Relaxed structures from a DFT study of the etch step (*O)3SiF + HCOOH(g) → (*O)2SiF(OCHO) + *OH (HCOOH breaking the Si-O back bond) on amorphous SiO2 with 4.1 OH per nm²

They can include metastable forms, forms that only their symmetry keeps from distorting, and reference structures, such as a clean host or a free molecule. Many lattices were held, and may come from another functional. Learned potentials proposed many of the starting structures, and made any amorphous part.

A slab (1 C, 1 F, 13 H, 61 O and 29 Si atoms), relaxed in r2SCAN+rVV10 with the first 34 atoms held:
105
Lattice="12.0481 0 0 -0.1842 12.0409 0 0 0 25" pbc="T T F"
H 6.495 8.504 6
H 1.397 2.37 6.221
H 5.891 4.253 6.189
H 11.44 11.547 6.235
O 0.269 11.591 6.618
O 0.771 2.226 6.933
O 8.161 3.645 7.092
H 10.633 4.226 7.212
Si 6.606 3.958 7.436
Si 6.571 8.685 7.449
Si 0.771 0.764 7.654
O 7.192 10.182 7.744
H 2.94 4.14 7.884
Si 9.444 3.98 8.027
O 5.941 2.668 8.148
O 7.549 7.546 8.092
O 5.076 8.57 8.086
O 2.237 0.405 8.21
O 6.488 5.182 8.481
O 9.145 0.083 8.704
O 11.695 0.874 8.784
O 9.067 5.368 8.81
O 3.884 10.753 8.875
O 9.703 2.679 8.951
Si 7.654 6.183 8.968
Si 7.948 10.878 9.001
Si 3.326 0.06 9.347
Si 10.2 1.178 9.301
Si 4.285 9.267 9.312
O 8.806 9.659 9.647
O 2.968 8.441 9.835
O 6.863 11.426 10.101
O 5.329 9.28 10.562
O 2.308 11.819 10.685
Si 2.955 4.266 9.349
O 2.975 5.865 9.48
Si 5.347 2.515 9.644
O 4.482 1.15 9.658
O 4.326 3.706 10.006
O 1.727 3.575 10.186
O 7.32 6.454 10.527
Si 2.872 7.017 10.579
O 6.6 2.652 10.664
O 10.253 1.031 10.905
Si 9.232 9.51 11.211
O 1.455 6.787 11.333
O 10.774 9.89 11.429
O 4.177 7.022 11.554
Si 1.28 3.24 11.722
O 8.985 8.014 11.741
Si 7.113 11.522 11.717
O 11.717 3.062 11.769
O 9.045 3.131 11.89
Si 4.979 8.405 11.914
Si 10.38 2.187 12.041
Si 7.537 2.528 11.973
Si 7.665 7.106 11.958
Si 2.033 0.263 12.147
O 8.309 10.511 12.08
O 7.751 0.948 12.215
O 2.03 1.89 12.249
O 0.341 11.77 12.278
O 6.42 8.01 12.524
O 1.675 4.52 12.669
Si 11.618 10.417 12.695
O 5.85 11.217 12.683
Si 1.215 6.079 12.773
O 3.969 9.211 12.878
O 7.966 6.015 13.098
O 0.58 9.213 13.086
O 6.782 3.178 13.253
O 11.733 6.158 13.325
O 2.753 11.576 13.277
O 10.429 1.501 13.493
O 2.04 7.037 13.812
O 10.687 10.894 13.935
Si 3.407 10.26 13.973
Si 1.287 8.408 14.312
Si 5.834 11.604 14.292
O 5.587 1.13 14.412
Si 10.818 0.356 14.575
Si 6.282 2.55 14.64
Si 8.288 6.266 14.677
Si 11.218 6.642 14.809
O 9.688 7.106 14.755
O 2.352 9.454 14.925
O 4.613 10.745 14.915
H 6.797 7.891 15.078
O 7.156 11.166 15.054
O 0.218 0.828 15.155
F 5.309 3.557 15.347
O 0.116 7.879 15.308
H 7.987 11.647 15.258
O 8.491 4.84 15.419
O 7.094 7.046 15.428
O 7.539 2.221 15.648
O 9.684 0.243 15.728
H 9.393 4.699 15.746
H 0.572 0.346 15.907
O 11.247 5.385 15.851
H 0.011 4.894 16.004
H 9.532 1.023 16.311
C 7.947 2.72 16.81
O 8.993 2.366 17.298
H 7.263 3.434 17.283

A slab (1 C, 1 F, 13 H, 61 O and 29 Si atoms), relaxed in r2SCAN+rVV10 with the first 34 atoms held:
105
Lattice="12.0481 0 0 -0.1842 12.0409 0 0 0 25" pbc="T T F"
H 6.495 8.504 6
H 1.397 2.37 6.221
H 5.891 4.253 6.189
H 11.44 11.547 6.236
O 0.269 11.59 6.618
O 0.771 2.226 6.933
O 8.161 3.645 7.092
H 10.634 4.226 7.212
Si 6.606 3.958 7.436
Si 6.571 8.685 7.449
Si 0.771 0.764 7.654
O 7.192 10.182 7.744
H 2.94 4.14 7.884
Si 9.444 3.98 8.027
O 5.941 2.668 8.148
O 7.549 7.546 8.092
O 5.076 8.57 8.086
O 2.237 0.405 8.21
O 6.488 5.182 8.481
O 9.145 0.083 8.704
O 11.695 0.874 8.784
O 9.067 5.368 8.81
O 3.884 10.753 8.875
O 9.703 2.679 8.951
Si 7.654 6.183 8.968
Si 7.948 10.878 9
Si 3.326 0.06 9.346
Si 10.2 1.178 9.301
Si 4.285 9.267 9.312
O 8.806 9.659 9.647
O 2.968 8.441 9.835
O 6.863 11.426 10.101
O 5.329 9.28 10.562
O 2.308 11.819 10.685
Si 2.948 4.271 9.35
O 2.982 5.869 9.487
Si 5.345 2.517 9.647
O 4.484 1.147 9.66
O 4.316 3.702 10.005
O 1.712 3.59 10.183
O 7.34 6.439 10.537
Si 2.874 7.02 10.585
O 6.581 2.66 10.687
O 10.266 1.05 10.906
Si 9.265 9.498 11.198
O 1.457 6.792 11.34
O 10.809 9.884 11.408
O 4.173 7.034 11.569
Si 1.268 3.256 11.722
O 9.012 8.005 11.727
Si 7.147 11.502 11.709
O 11.701 3.095 11.779
O 9.021 3.142 11.914
Si 4.987 8.412 11.918
Si 10.369 2.209 12.042
Si 7.525 2.503 11.991
Si 7.679 7.113 11.963
Si 2.04 0.273 12.147
O 8.356 10.509 12.069
O 7.792 0.929 12.159
O 2.008 1.898 12.235
O 0.357 11.765 12.318
O 6.439 8.035 12.493
O 1.684 4.527 12.671
Si 11.626 10.407 12.695
O 5.928 11.177 12.729
Si 1.234 6.088 12.784
O 3.996 9.241 12.884
O 0.582 9.205 13.1
O 7.966 6.071 13.154
O 6.752 3.04 13.311
O 2.788 11.614 13.274
O 11.759 6.165 13.353
O 10.431 1.508 13.488
O 2.072 7.051 13.811
O 10.654 10.866 13.912
Si 3.429 10.294 13.973
F 4.423 2.467 14.266
Si 1.318 8.417 14.321
Si 6.037 11.31 14.37
Si 5.969 2.355 14.535
Si 10.661 0.316 14.557
Si 8.278 6.457 14.716
O 9.735 7.2 14.746
O 6.389 0.83 14.772
Si 11.239 6.669 14.826
O 2.37 9.487 14.918
O 4.625 10.774 14.936
O 7.221 10.419 14.996
H 7.177 8.37 15.184
H 8.042 10.917 15.217
O 0.169 7.881 15.337
O 11.998 0.77 15.366
O 7.162 7.416 15.362
O 9.351 0.142 15.504
O 8.363 5.08 15.568
H 8.914 0.938 15.868
O 6.186 3.196 15.936
H 9.257 4.849 15.86
O 11.214 5.418 15.876
H -0.059 4.861 15.98
H 0.24 0.215 16.093
O 8.175 2.367 16.626
C 7.237 3.116 16.755
H 7.124 3.806 17.598
